Relaxed point defects in Bi14SO24 (Cm)

Each is one defect in a periodic cell, named by the atoms that it adds and removes. Nearby atoms may have rearranged, and its site needn't be the most stable one. Unless it was free, the lattice is the bulk crystal's, which may come from another functional.

One O vacancy (Bi28O47S2, charge +2), relaxed in r2SCAN:
77
Lattice="-0.0126 8.6251 -6.1659 0.0126 8.6251 6.1659 12.3273 0 -0.0039" pbc="T T T"
Bi 8.73 8.62 -5.497
O 3.503 8.627 -5.445
O 0.405 7.252 -4.466
O 0.41 9.938 -4.484
S 4.306 8.627 -4.173
O 5.132 7.408 -4.124
O 5.143 9.841 -4.134
Bi 10.847 11.321 -4.11
Bi 10.793 5.887 -4.036
O 8.968 7.257 -3.723
O 8.973 9.979 -3.729
O 2.799 4.254 -3.006
O 8.902 4.403 -3.047
O 3.356 8.636 -3.029
O 8.912 12.842 -3.034
Bi 7.236 5.713 -2.916
Bi 7.266 11.517 -2.937
Bi 0.662 8.586 -2.704
O 5.806 4.124 -2.164
O 11.202 7.239 -2.204
O 11.227 9.979 -2.187
O 11.968 4.357 -2.073
O 12.017 12.837 -2.123
O 5.778 13.066 -2.134
Bi 9.455 8.629 -1.919
Bi 9.702 2.85 -1.609
Bi 3.623 11.589 -1.624
Bi 9.678 14.362 -1.597
Bi 3.546 5.74 -1.542
O 1.614 6.519 -1.069
O 1.835 2.073 -1.037
O 7.783 2.059 -0.993
O 7.785 6.527 -0.992
O 7.739 10.684 -0.993
O 1.504 15.13 -0.989
O 7.75 15.154 -1.047
O 1.729 10.683 -0.845
Bi 5.88 2.927 -0.394
Bi 12.044 5.676 -0.422
Bi 12.046 11.551 -0.416
Bi 5.807 14.318 -0.411
O 9.822 4.17 0.049
O 3.721 12.932 0.012
O 9.801 12.974 0.021
Bi 12.265 17.196 -0.028
O 3.701 4.386 0.073
Bi 6.111 8.605 0.083
O 4.356 10.047 0.062
O 10.481 1.313 0.2
O 10.474 15.891 0.216
O 4.288 7.377 0.493
Bi 2.613 8.899 0.486
O 9.621 8.646 0.769
Bi 2.26 2.91 0.939
Bi 8.492 5.746 0.897
Bi 8.366 11.54 0.89
Bi 2.207 14.354 0.893
O 0.593 4.213 1.008
O 6.641 12.811 0.997
O 6.738 4.522 1.05
O 0.635 12.941 1.066
O 6.73 7.214 1.786
O 6.478 9.919 1.817
S 10.412 8.67 2.036
Bi 4.996 5.764 2.083
O 11.247 7.457 2.128
O 11.246 9.892 2.066
Bi 4.789 11.457 2.198
O 2.89 9.807 2.413
O 2.745 4.442 3.121
O 9.455 8.698 3.185
Bi 1.099 11.602 3.225
Bi 1.043 5.648 3.251
Bi 6.81 8.573 3.573
O 4.907 7.326 3.818
O 4.992 10.082 4.166
Bi 3.277 8.825 4.387

One O vacancy (Bi28O47S2, charge +1, atomic moments summing to 0.6 μB), loosely relaxed in r2SCAN:
77
Lattice="-0.0126 8.6251 -6.1659 0.0126 8.6251 6.1659 12.3273 0 -0.0039" pbc="T T T"
Bi 8.757 8.634 -5.501
O 3.458 8.585 -5.448
O 0.428 9.95 -4.451
O 0.429 7.257 -4.442
S 4.273 8.598 -4.19
O 5.106 9.813 -4.156
O 5.107 7.382 -4.135
Bi 10.878 11.335 -4.084
Bi 10.817 5.889 -4.027
O 8.983 7.269 -3.725
O 8.99 9.986 -3.73
O 2.755 4.29 -3.007
O 8.905 4.401 -3.039
O 3.336 8.606 -3.028
O 8.906 12.861 -3.03
O 2.739 12.997 -3.03
Bi 7.23 5.703 -2.923
Bi 7.258 11.54 -2.947
Bi 0.685 8.589 -2.661
O 11.203 7.25 -2.187
O 11.228 9.984 -2.181
O 5.801 13.081 -2.157
O 5.791 4.182 -2.125
O 11.937 4.407 -2.085
O 12.016 12.859 -2.113
Bi 9.455 8.636 -1.928
Bi 9.715 2.874 -1.592
Bi 3.557 5.739 -1.553
Bi 3.576 11.514 -1.58
Bi 9.696 14.376 -1.591
O 1.745 2.05 -1.05
O 7.788 2.093 -0.979
O 1.621 6.537 -1.032
O 7.794 6.527 -0.996
O 7.755 10.714 -1.006
O 1.561 15.147 -0.997
O 7.764 15.183 -1.045
O 1.679 10.669 -0.874
Bi 5.854 2.933 -0.417
Bi 12.041 5.682 -0.411
Bi 12.044 11.561 -0.423
Bi 5.835 14.324 -0.432
O 3.707 12.892 0.024
O 9.807 13.012 0.039
Bi 12.305 17.212 -0.009
O 9.819 4.199 0.061
O 3.688 4.375 0.058
Bi 6.133 8.616 0.051
O 10.514 1.332 0.208
O 4.349 9.987 0.155
O 10.501 15.909 0.216
O 4.338 7.32 0.419
Bi 2.604 8.719 0.641
O 9.626 8.614 0.793
Bi 2.249 2.889 0.896
Bi 8.443 5.738 0.903
Bi 8.38 11.557 0.887
Bi 2.226 14.349 0.894
O 0.586 4.191 0.988
O 6.698 4.5 1.044
O 6.717 12.873 0.979
O 0.624 12.969 1.049
O 6.698 7.234 1.779
O 6.522 9.934 1.784
Bi 4.961 5.765 2.099
S 10.42 8.644 2.056
O 11.259 9.861 2.081
O 11.248 7.427 2.151
Bi 4.729 11.413 2.153
O 2.868 10.044 2.397
Bi 1.097 5.677 3.23
O 9.47 8.68 3.21
Bi 1.081 11.612 3.223
Bi 6.817 8.607 3.569
O 4.948 7.307 3.847
O 4.993 10.053 4.077
Bi 3.225 8.743 4.238

One Bi vacancy (Bi27O48S2, charge -3), loosely relaxed in r2SCAN:
77
Lattice="-0.0126 8.6251 -6.1659 0.0126 8.6251 6.1659 12.3273 0 -0.0039" pbc="T T T"
O 3.517 8.624 -5.378
O 0.451 7.287 -4.457
O 0.447 9.96 -4.455
Bi 10.751 5.968 -4.164
Bi 10.747 11.278 -4.165
S 4.289 8.628 -4.104
O 5.113 7.411 -4.027
O 5.116 9.845 -4.037
O 8.967 7.128 -3.631
O 8.964 10.117 -3.636
O 8.82 12.958 -3.068
O 2.76 4.248 -3.022
Bi 7.292 5.74 -2.951
O 3.337 8.634 -2.958
Bi 7.294 11.504 -2.952
O 2.761 12.999 -3.022
Bi 0.68 8.624 -2.679
O 11.255 7.277 -2.201
O 11.257 9.974 -2.199
O 5.669 4.221 -2.081
Bi 9.438 8.627 -2.084
O 5.671 13.031 -2.083
O 11.971 4.331 -2.022
O 11.969 12.921 -2.024
Bi 3.62 5.707 -1.569
Bi 3.616 11.541 -1.569
Bi 9.671 2.762 -1.55
Bi 9.673 14.485 -1.55
O 7.671 2.087 -1.176
O 7.67 15.161 -1.172
O 1.748 2.128 -1.041
O 1.65 6.516 -1.009
O 7.695 6.504 -0.961
O 1.65 10.732 -1.008
O 7.695 10.745 -0.959
O 1.749 15.123 -1.041
Bi 12.056 5.708 -0.456
Bi 12.055 11.545 -0.457
Bi 5.837 2.927 -0.422
Bi 5.835 14.324 -0.421
O 10.651 1.498 0.121
O 9.711 4.158 0.056
O 3.672 4.407 0.097
Bi 6.248 8.622 0.073
O 3.671 12.841 0.097
O 9.714 13.092 0.057
O 10.651 15.75 0.124
O 4.429 7.289 0.209
O 4.43 9.96 0.213
Bi 2.694 8.624 0.631
O 9.674 8.621 0.776
Bi 2.22 2.894 0.905
Bi 8.382 5.68 0.936
Bi 8.382 11.57 0.937
Bi 2.219 14.355 0.905
O 0.656 4.301 1.017
O 6.696 4.414 1.014
O 6.695 12.834 1.01
O 0.657 12.949 1.018
O 6.633 7.278 1.823
O 6.629 9.968 1.823
S 10.454 8.625 2.036
O 11.292 7.413 2.115
O 11.297 9.835 2.104
Bi 4.751 5.884 2.167
Bi 4.744 11.364 2.163
O 2.853 7.275 2.399
O 2.848 9.977 2.399
O 8.833 12.915 3.095
Bi 1.091 5.662 3.224
O 9.505 8.632 3.189
Bi 1.088 11.584 3.222
Bi 6.877 8.626 3.66
O 5.009 7.269 4.03
O 5.009 9.98 4.03
Bi 3.24 8.626 4.22
Bi 12.218 8.624 6.136

One S vacancy (Bi28O48S, charge -6), loosely relaxed in r2SCAN:
77
Lattice="-0.0126 8.6251 -6.1659 0.0126 8.6251 6.1659 12.3273 0 -0.0039" pbc="T T T"
Bi 0.33 8.685 -6.063
O 2.643 8.476 -5.918
Bi 8.927 8.589 -5.587
O 0.547 7.215 -4.387
O 0.5 10.078 -4.395
Bi 11.043 5.972 -4.065
Bi 10.84 11.294 -4.02
O 8.936 7.294 -3.795
O 8.989 9.96 -3.811
O 5.042 6.216 -3.61
O 5.043 10.845 -3.55
Bi 7.169 5.64 -2.988
Bi 7.082 11.605 -2.965
Bi 0.916 8.735 -2.417
O 12.13 4.63 -2.194
O 11.076 7.238 -2.177
O 11.041 10.096 -2.126
O 11.913 12.813 -2.099
Bi 9.384 8.614 -2.029
O 3.112 8.902 -2.007
O 5.795 13.079 -2.016
O 5.731 4.318 -1.868
Bi 3.885 5.726 -1.852
Bi 3.701 11.143 -1.875
Bi 9.7 2.804 -1.607
Bi 9.724 14.393 -1.632
O 1.596 2.101 -1.167
O 1.797 14.978 -1.226
O 7.792 2.057 -1.023
O 7.695 6.568 -0.991
O 7.605 10.665 -0.979
O 7.794 15.174 -0.972
O 1.401 6.988 -0.897
O 1.353 10.5 -0.95
Bi 11.991 5.793 -0.452
Bi 11.926 11.583 -0.389
Bi 5.77 2.917 -0.257
Bi 5.819 14.318 -0.33
O 9.755 4.261 -0.071
O 3.857 4.262 0.012
O 9.739 13.009 -0.04
Bi 6.368 8.653 0.14
O 4.61 10.04 0.131
O 10.606 1.37 0.227
O 4.584 7.272 0.191
O 3.85 12.848 0.182
O 10.651 15.903 0.25
Bi 2.772 8.576 0.356
Bi 2.346 2.879 0.831
O 0.747 4.299 0.805
O 9.659 8.613 0.825
Bi 2.352 14.49 0.8
Bi 8.42 5.724 0.907
Bi 8.41 11.52 0.907
O 0.635 13.12 0.912
O 6.786 12.85 0.992
O 6.786 4.417 1.063
Bi 4.54 11.543 1.849
O 6.652 7.246 1.915
O 6.676 9.954 1.916
Bi 4.698 5.914 2.083
S 10.42 8.608 2.102
O 2.772 10.275 2.147
O 2.757 6.994 2.169
O 11.207 7.368 2.198
O 11.304 9.784 2.154
O 2.646 4.102 2.917
O 8.97 4.405 3.025
Bi 1.135 5.582 3.036
O 8.832 12.697 3.014
O 2.797 12.922 3.047
Bi 1.124 11.602 3.08
O 9.463 8.669 3.239
Bi 6.705 8.667 3.697
O 4.891 7.226 4.028
Bi 3.124 8.621 4.285
O 4.925 9.915 4.345

One S vacancy (Bi28O48S, charge -5, atomic moments summing to 0.9 μB), loosely relaxed in r2SCAN:
77
Lattice="-0.0126 8.6251 -6.1659 0.0126 8.6251 6.1659 12.3273 0 -0.0039" pbc="T T T"
Bi 0.318 8.676 -6.082
O 2.628 8.474 -5.902
Bi 8.847 8.569 -5.576
O 0.587 7.182 -4.415
O 0.46 10.07 -4.425
Bi 11.141 5.877 -4.088
Bi 10.849 11.286 -4.025
O 9.068 9.888 -3.803
O 8.614 7.286 -3.748
O 5.069 10.837 -3.503
O 5.303 6.466 -3.431
Bi 7.073 11.606 -2.951
Bi 7.248 5.641 -2.942
Bi 0.916 8.736 -2.418
O 11.029 7.233 -2.275
O 12.162 4.648 -2.221
O 11.032 10.108 -2.085
O 11.929 12.789 -2.12
Bi 9.358 8.579 -2.008
O 3.114 8.916 -2.042
O 5.836 13.103 -2.019
O 5.705 4.319 -1.857
Bi 3.681 11.143 -1.864
Bi 3.911 5.732 -1.789
Bi 9.696 2.785 -1.555
Bi 9.736 14.396 -1.634
O 1.583 2.086 -1.183
O 1.775 14.977 -1.234
O 7.754 2.091 -1.053
O 7.76 6.521 -1.02
O 7.814 15.186 -0.995
O 1.388 6.988 -0.91
O 1.34 10.469 -0.922
O 7.569 10.691 -0.937
Bi 11.986 5.79 -0.475
Bi 11.897 11.55 -0.417
Bi 5.758 2.896 -0.265
Bi 5.845 14.338 -0.337
O 9.741 12.975 -0.086
O 9.783 4.248 -0.032
O 3.816 4.301 -0.003
O 4.565 7.222 0.142
Bi 6.353 8.648 0.103
O 4.598 10 0.13
O 10.531 1.417 0.155
O 3.896 12.849 0.191
Bi 2.761 8.571 0.343
O 10.592 15.949 0.384
Bi 2.317 2.892 0.809
O 0.714 4.304 0.79
O 9.652 8.644 0.825
Bi 2.347 14.511 0.781
Bi 8.434 5.687 0.945
Bi 8.399 11.525 0.906
O 0.626 13.155 0.915
O 6.825 12.918 1.048
O 6.798 4.379 1.071
O 6.606 7.252 1.891
O 6.695 9.941 1.878
Bi 4.541 11.525 1.86
Bi 4.69 5.901 2.085
S 10.416 8.608 2.099
O 2.78 10.248 2.143
O 2.77 7.005 2.179
O 11.183 7.351 2.171
O 11.318 9.769 2.17
O 2.631 4.086 2.903
O 8.971 4.464 3
Bi 1.123 5.566 3.032
O 8.884 12.806 3.05
O 2.855 12.908 3.03
Bi 1.165 11.602 3.063
O 9.463 8.66 3.242
Bi 6.721 8.663 3.673
O 4.897 7.213 4.037
Bi 3.135 8.601 4.273
O 4.932 9.907 4.314

One interstitial O atom (Bi28O49S2, charge -2), loosely relaxed in r2SCAN:
79
Lattice="-0.0126 8.6251 -6.1659 0.0126 8.6251 6.1659 12.3273 0 -0.0039" pbc="T T T"
Bi 8.754 8.625 -5.504
O 3.519 8.591 -5.392
O 0.394 7.286 -4.451
O 0.438 10.001 -4.401
Bi 10.889 5.882 -4.054
S 4.291 8.603 -4.122
O 5.129 9.817 -4.06
O 5.132 7.391 -4.041
Bi 10.833 11.373 -4.014
O 8.954 7.302 -3.728
O 8.929 9.997 -3.723
O 8.903 4.372 -3.012
O 3.337 8.608 -2.978
O 8.838 12.888 -3.04
Bi 7.241 5.685 -2.948
Bi 7.188 11.572 -2.931
Bi 0.674 8.626 -2.619
O 11.673 12.811 -2.269
O 11.18 9.965 -2.201
O 5.773 4.252 -2.079
O 11.178 7.245 -2.141
O 5.765 13.052 -2.077
O 11.93 4.399 -2.039
Bi 9.42 8.622 -1.942
Bi 9.741 2.883 -1.566
Bi 3.561 5.731 -1.624
Bi 9.726 14.359 -1.603
Bi 3.403 11.604 -1.502
O 1.632 2.073 -1.009
O 7.786 2.103 -1.042
O 1.623 6.525 -1.024
O 7.782 6.526 -1.003
O 1.605 10.325 -0.968
O 7.793 10.75 -1.003
O 1.637 12.927 -1.02
O 7.786 15.171 -1.015
O 1.541 15.541 -1.028
Bi 12.157 11.656 -0.492
Bi 5.851 2.922 -0.446
Bi 12.037 5.697 -0.387
Bi 5.868 14.325 -0.397
Bi 12.32 0.014 -0.005
O 9.816 4.25 0.05
O 3.668 4.376 -0.007
Bi 6.168 8.619 0.001
O 9.819 13.054 0.06
O 10.462 1.339 0.2
O 4.379 7.265 0.156
O 4.373 9.932 0.23
O 10.504 15.911 0.202
O 3.9 12.781 0.254
Bi 2.623 8.609 0.637
Bi 2.115 14.272 0.74
O 9.738 8.575 0.77
Bi 2.251 2.905 0.898
Bi 8.381 5.722 0.912
Bi 8.428 11.54 0.899
O 0.592 4.205 1.005
O 6.765 4.366 1.005
O 6.809 12.883 1.037
O 0.384 13.085 1.27
O 6.647 7.314 1.717
O 6.647 9.983 1.713
S 10.52 8.619 2.036
Bi 4.673 5.873 2.127
O 11.371 7.417 2.138
O 11.342 9.845 2.06
Bi 4.682 11.379 2.064
O 2.872 7.262 2.447
O 2.812 10.009 2.398
O 2.943 4.432 2.89
O 2.756 12.842 3.13
O 9.568 8.643 3.183
Bi 1.061 11.571 3.23
Bi 1.141 5.598 3.347
Bi 6.853 8.635 3.514
O 5.061 7.247 3.996
O 5.093 9.979 4.002
Bi 3.28 8.635 4.218

One interstitial O atom (Bi28O49S2, charge -1, atomic moments summing to 0.9 μB), loosely relaxed in r2SCAN:
79
Lattice="-0.0126 8.6251 -6.1659 0.0126 8.6251 6.1659 12.3273 0 -0.0039" pbc="T T T"
Bi -0.006 8.65 -6.141
Bi 8.767 8.616 -5.509
O 3.482 8.559 -5.419
O 0.411 7.279 -4.432
O 0.444 10.002 -4.393
O 5.102 7.379 -4.058
S 4.262 8.591 -4.15
O 5.096 9.808 -4.107
Bi 10.886 5.887 -4.042
Bi 10.809 11.365 -4.023
O 8.967 7.302 -3.73
O 8.934 9.999 -3.734
O 8.906 4.386 -3.017
O 3.311 8.609 -3.004
O 8.847 12.866 -3.025
Bi 7.235 5.693 -2.943
Bi 7.18 11.566 -2.927
Bi 0.676 8.628 -2.609
O 11.705 12.847 -2.29
O 11.176 9.983 -2.193
O 5.767 4.253 -2.083
O 11.184 7.252 -2.132
O 5.748 13.052 -2.076
O 11.95 4.402 -2.024
Bi 9.422 8.628 -1.933
Bi 9.733 2.891 -1.574
Bi 3.557 5.742 -1.625
Bi 9.716 14.369 -1.608
Bi 3.42 11.601 -1.483
O 1.574 15.543 -1.088
O 1.652 2.042 -1.014
O 7.784 2.108 -1.044
O 7.785 6.533 -1
O 1.624 6.558 -1.016
O 7.78 10.742 -0.999
O 1.65 12.954 -1.015
O 7.782 15.171 -1.006
O 1.608 10.35 -0.938
Bi 12.148 11.677 -0.494
Bi 5.857 2.937 -0.432
Bi 12.039 5.717 -0.383
Bi 5.864 14.328 -0.388
O 3.664 4.377 -0.014
Bi 6.17 8.625 0.008
O 9.838 13.046 0.047
O 9.819 4.245 0.054
O 10.488 1.333 0.197
O 4.374 7.269 0.168
O 4.368 9.937 0.234
O 10.527 15.908 0.203
O 3.9 12.773 0.281
Bi 2.611 8.605 0.631
O 9.739 8.542 0.762
Bi 2.134 14.245 0.775
Bi 2.274 2.898 0.899
Bi 8.387 5.727 0.909
Bi 8.428 11.541 0.896
O 0.641 4.251 1.037
O 6.75 4.392 1.018
O 6.797 12.874 1.035
O 0.399 13.055 1.285
O 6.637 7.31 1.733
O 6.635 9.983 1.733
S 10.526 8.614 2.025
O 11.337 9.848 2.022
Bi 4.698 5.872 2.116
O 11.387 7.418 2.144
Bi 4.695 11.385 2.072
O 2.837 7.25 2.448
O 2.814 9.985 2.414
O 2.928 4.393 2.872
O 2.736 12.864 3.11
O 9.575 8.649 3.174
Bi 1.051 11.569 3.229
Bi 1.156 5.555 3.291
Bi 6.85 8.635 3.529
O 5.037 7.255 3.991
O 5.062 9.965 4.034
Bi 3.269 8.636 4.206

One interstitial Bi atom (Bi29O48S2, charge +5), relaxed in r2SCAN:
79
Lattice="-0.0126 8.6251 -6.1659 0.0126 8.6251 6.1659 12.3273 0 -0.0039" pbc="T T T"
Bi 8.72 8.589 -5.567
O 3.374 8.655 -5.29
O 0.274 9.988 -4.414
O 0.46 7.36 -4.332
O 5.217 9.791 -4.161
S 4.278 8.661 -4.1
Bi 10.651 5.938 -3.971
O 4.979 7.371 -4.011
O 8.859 7.282 -3.755
O 9.058 9.998 -3.816
O 8.978 12.894 -3.1
O 8.955 4.555 -3.001
Bi 7.278 11.618 -3.023
O 2.864 4.112 -2.883
Bi 7.161 5.709 -2.938
O 3.398 8.825 -2.884
O 2.524 13.171 -2.867
Bi 0.588 8.821 -2.588
O 11.962 4.467 -2.302
O 11.118 7.391 -2.253
O 5.877 13.098 -2.172
O 5.746 4.136 -2.1
O 11.076 10.143 -1.954
Bi 9.309 8.689 -1.944
Bi 9.703 2.855 -1.701
Bi 4.116 11.019 -1.658
O 12.227 12.909 -1.64
Bi 9.695 14.407 -1.596
Bi 3.659 5.654 -1.475
O 7.788 2.043 -1.183
O 1.647 6.563 -1.24
O 1.968 10.843 -1.147
O 7.738 6.556 -1.011
O 7.621 10.688 -1.027
O 1.418 2.145 -0.897
Bi 1.884 12.947 -0.864
O 7.819 15.129 -0.92
Bi 12.056 5.798 -0.666
O 2.03 15.032 -0.584
Bi 5.911 2.856 -0.404
Bi 5.814 14.289 -0.417
Bi 11.45 11.438 -0.265
O 3.859 12.676 -0.179
O 9.777 12.812 -0.108
Bi 12.278 0.075 -0.002
Bi 6.224 8.461 0.046
O 10.493 1.368 0.088
O 9.793 4.057 0.066
O 3.704 4.286 0.131
O 4.435 9.868 0.087
O 10.488 15.946 0.222
O 4.372 7.254 0.355
Bi 2.639 8.609 0.623
O 9.619 8.899 0.694
Bi 2.203 2.907 0.928
Bi 8.433 5.723 0.872
Bi 8.156 11.42 0.91
O 6.752 4.427 1.04
O 0.74 4.524 1.005
O 6.622 12.858 1.038
O 1.021 13.018 1.084
Bi 2.23 14.818 1.574
O 11.213 7.36 1.676
O 6.692 7.146 1.793
O 6.569 9.876 1.771
Bi 10.681 2.808 1.862
S 10.443 8.606 1.912
Bi 4.856 5.792 2.138
O 11.353 9.74 2.16
Bi 4.687 11.374 2.304
O 2.552 7.206 2.359
O 2.922 9.873 2.398
Bi 0.904 5.856 2.718
O 9.532 8.412 3.072
Bi 1.102 11.542 3.228
Bi 6.854 8.603 3.557
O 4.979 7.283 3.866
O 5.011 9.978 4.091
Bi 3.265 8.555 4.207

One interstitial Bi atom (Bi29O48S2, charge +3), loosely relaxed in r2SCAN:
79
Lattice="-0.0126 8.6251 -6.1659 0.0126 8.6251 6.1659 12.3273 0 -0.0039" pbc="T T T"
Bi 8.844 8.47 -5.529
O 3.373 8.592 -5.386
O 0.47 9.949 -4.464
O 0.494 7.234 -4.399
O 5.284 9.712 -4.387
O 5.075 7.291 -4.257
S 4.342 8.588 -4.247
Bi 10.9 11.365 -4.14
Bi 11.058 5.896 -3.897
O 8.998 9.96 -3.767
O 9.099 7.255 -3.723
Bi 7.089 5.799 -3.157
O 2.755 4.241 -3.002
O 3.576 8.707 -2.979
Bi 7.339 11.281 -2.945
O 8.988 12.626 -2.839
Bi 0.77 8.669 -2.65
O 6.202 13.377 -2.437
O 5.738 4.33 -2.184
O 8.753 4.754 -2.154
O 11.283 9.974 -2.162
O 12.017 4.489 -2.089
O 11.316 7.275 -2.134
Bi 9.558 8.653 -1.946
O 11.982 12.803 -1.924
Bi 9.746 2.714 -1.571
Bi 3.572 5.794 -1.6
Bi 3.607 11.491 -1.61
O 7.135 6.914 -1.317
Bi 10.146 14.145 -1.318
O 7.754 2.059 -1.092
O 1.715 10.711 -1.117
O 7.935 15.081 -1.143
O 1.579 2.123 -0.962
O 1.658 6.593 -0.985
O 7.78 10.533 -0.997
O 1.572 15.224 -0.984
Bi 5.89 14.353 -0.48
Bi 5.897 3.149 -0.409
Bi 12.161 5.707 -0.36
Bi 12.122 11.441 -0.313
Bi 8.68 5.713 -0.211
O 3.833 12.978 -0.107
O 3.708 4.432 0.039
Bi 6.035 8.601 0.025
Bi 0.08 17.221 -0.005
O 10.516 1.252 0.146
O 10.01 3.93 0.147
O 4.195 7.375 0.225
O 4.238 10.072 0.163
O 10.021 12.768 0.243
O 10.628 15.811 0.219
Bi 2.517 8.754 0.668
O 7.15 4.646 0.821
O 9.706 8.784 0.78
Bi 2.286 2.901 0.904
Bi 8.328 11.377 0.882
O 6.834 12.845 0.869
Bi 2.284 14.356 0.856
O 0.671 12.989 1.027
O 0.647 4.227 1.09
O 6.533 10.126 1.847
O 6.392 7.431 1.852
Bi 4.426 6.036 2.135
O 10.758 7.075 2.141
S 10.348 8.499 2.1
Bi 4.613 11.459 2.152
O 11.495 9.394 2.316
O 2.648 7.319 2.453
O 2.858 10.025 2.451
Bi 7.843 5.925 2.801
O 2.779 4.48 3.165
O 9.325 8.73 3.173
Bi 1.056 5.696 3.257
Bi 1.078 11.583 3.255
Bi 6.714 8.958 3.666
O 4.895 7.329 4.07
O 4.936 10.193 4.153
Bi 3.195 8.682 4.302

One interstitial Bi atom (Bi29O48S2, charge +4, atomic moments summing to 0.9 μB), loosely relaxed in r2SCAN:
79
Lattice="-0.0126 8.6251 -6.1659 0.0126 8.6251 6.1659 12.3273 0 -0.0039" pbc="T T T"
Bi 8.832 8.476 -5.496
O 3.378 8.606 -5.421
O 5.125 7.216 -4.48
O 5.39 9.635 -4.52
O 0.462 9.937 -4.488
O 0.504 7.223 -4.424
S 4.424 8.538 -4.353
Bi 10.907 11.372 -4.189
Bi 11.05 5.897 -3.896
O 9.095 7.245 -3.698
O 9.024 9.949 -3.743
Bi 7.079 5.814 -3.14
O 2.765 4.232 -2.973
O 3.751 8.61 -3.038
Bi 7.353 11.258 -2.945
O 8.975 12.64 -2.839
Bi 0.782 8.673 -2.668
O 6.17 13.321 -2.459
O 5.737 4.295 -2.194
O 11.345 7.29 -2.157
O 12.028 4.498 -2.082
O 8.754 4.767 -2.142
O 11.327 9.973 -2.145
Bi 9.59 8.664 -1.93
O 11.974 12.86 -1.89
Bi 9.753 2.725 -1.561
Bi 3.586 5.809 -1.59
Bi 3.647 11.478 -1.629
O 7.096 6.908 -1.279
Bi 10.136 14.112 -1.33
O 7.829 15.108 -1.173
O 7.756 2.078 -1.081
O 1.736 10.75 -1.137
O 1.644 2.092 -0.98
O 1.671 6.6 -0.986
O 7.759 10.554 -0.977
O 1.541 15.226 -0.981
Bi 5.824 14.329 -0.546
Bi 5.912 3.154 -0.399
Bi 12.17 5.716 -0.359
Bi 12.132 11.439 -0.311
Bi 8.695 5.738 -0.211
O 3.898 13.056 -0.179
Bi 0.054 17.201 -0.029
O 10.504 1.261 0.15
O 3.698 4.478 0.093
Bi 6.04 8.601 0.058
O 4.235 10.089 0.147
O 10.013 3.943 0.157
O 4.194 7.378 0.222
O 10.031 12.754 0.244
O 10.607 15.809 0.222
Bi 2.527 8.769 0.679
O 7.15 4.66 0.815
O 9.629 8.83 0.823
Bi 2.278 2.88 0.908
Bi 8.303 11.402 0.898
O 6.828 12.943 0.893
Bi 2.265 14.392 0.872
O 0.706 12.97 1.039
O 0.624 4.189 1.063
O 6.322 7.461 1.936
O 6.547 10.16 1.89
Bi 4.382 5.964 2.079
S 10.283 8.507 2.129
O 10.522 7.044 2.207
Bi 4.618 11.467 2.226
O 11.531 9.261 2.288
O 2.694 7.316 2.467
O 2.858 10.029 2.467
Bi 7.778 5.904 2.781
O 2.761 4.489 3.151
O 9.323 8.887 3.222
Bi 1.057 5.727 3.25
Bi 1.085 11.582 3.251
Bi 6.765 8.985 3.699
O 4.894 7.229 4.236
O 4.93 10.172 4.166
Bi 3.192 8.699 4.338

One interstitial Bi atom (Bi29O48S2, charge +2, atomic moments summing to 0.7 μB), loosely relaxed in r2SCAN:
79
Lattice="-0.0126 8.6251 -6.1659 0.0126 8.6251 6.1659 12.3273 0 -0.0039" pbc="T T T"
Bi 8.833 8.471 -5.565
O 3.334 8.604 -5.363
O 0.469 9.95 -4.455
O 0.448 7.25 -4.388
O 5.232 9.707 -4.332
S 4.266 8.604 -4.194
O 4.963 7.295 -4.138
Bi 10.878 11.352 -4.134
Bi 11.023 5.883 -3.902
O 9.083 7.239 -3.762
O 8.998 9.936 -3.807
Bi 7.093 5.806 -3.182
O 2.759 4.246 -2.994
O 3.463 8.782 -2.953
Bi 7.314 11.213 -2.916
O 9.008 12.552 -2.818
Bi 0.731 8.663 -2.637
O 6.158 13.282 -2.378
O 5.736 4.332 -2.199
O 8.775 4.757 -2.211
O 11.248 9.982 -2.177
O 12.019 4.487 -2.09
O 11.278 7.258 -2.126
Bi 9.52 8.652 -1.957
O 11.997 12.788 -1.946
Bi 9.768 2.729 -1.587
Bi 3.59 5.791 -1.584
Bi 3.617 11.508 -1.579
O 7.164 6.982 -1.371
Bi 10.125 14.168 -1.363
O 7.953 15.04 -1.185
O 7.778 2.062 -1.115
O 1.716 10.718 -1.078
O 1.605 2.125 -0.964
O 1.662 6.586 -0.993
O 1.562 15.198 -0.97
O 7.803 10.518 -0.949
Bi 5.929 14.349 -0.452
Bi 5.931 3.139 -0.441
Bi 12.156 5.698 -0.356
Bi 8.702 5.742 -0.255
Bi 12.102 11.439 -0.317
O 3.712 4.42 0.046
Bi 6.055 8.617 0.019
O 3.763 12.947 -0.016
Bi 0.083 17.221 0.001
O 10.528 1.254 0.123
O 10.04 3.96 0.13
O 4.212 7.373 0.237
O 4.246 10.071 0.186
O 10.019 12.822 0.235
O 10.625 15.802 0.175
O 7.151 4.648 0.694
Bi 2.525 8.745 0.666
O 9.777 8.864 0.771
Bi 2.293 2.891 0.915
O 6.833 12.844 0.892
Bi 2.275 14.354 0.894
Bi 8.356 11.391 0.953
O 0.65 12.984 1.038
O 0.676 4.241 1.089
O 6.454 7.433 1.841
O 6.553 10.123 1.85
Bi 4.43 6.032 2.148
O 10.804 7.136 2.131
S 10.405 8.558 2.093
Bi 4.619 11.452 2.147
O 11.565 9.441 2.313
O 2.651 7.32 2.456
O 2.843 10.021 2.457
Bi 7.796 5.779 2.754
O 2.784 4.501 3.188
O 9.386 8.814 3.162
Bi 1.047 5.701 3.257
Bi 1.081 11.583 3.251
Bi 6.738 8.91 3.644
O 4.91 7.317 4.042
O 4.953 10.154 4.125
Bi 3.21 8.684 4.295
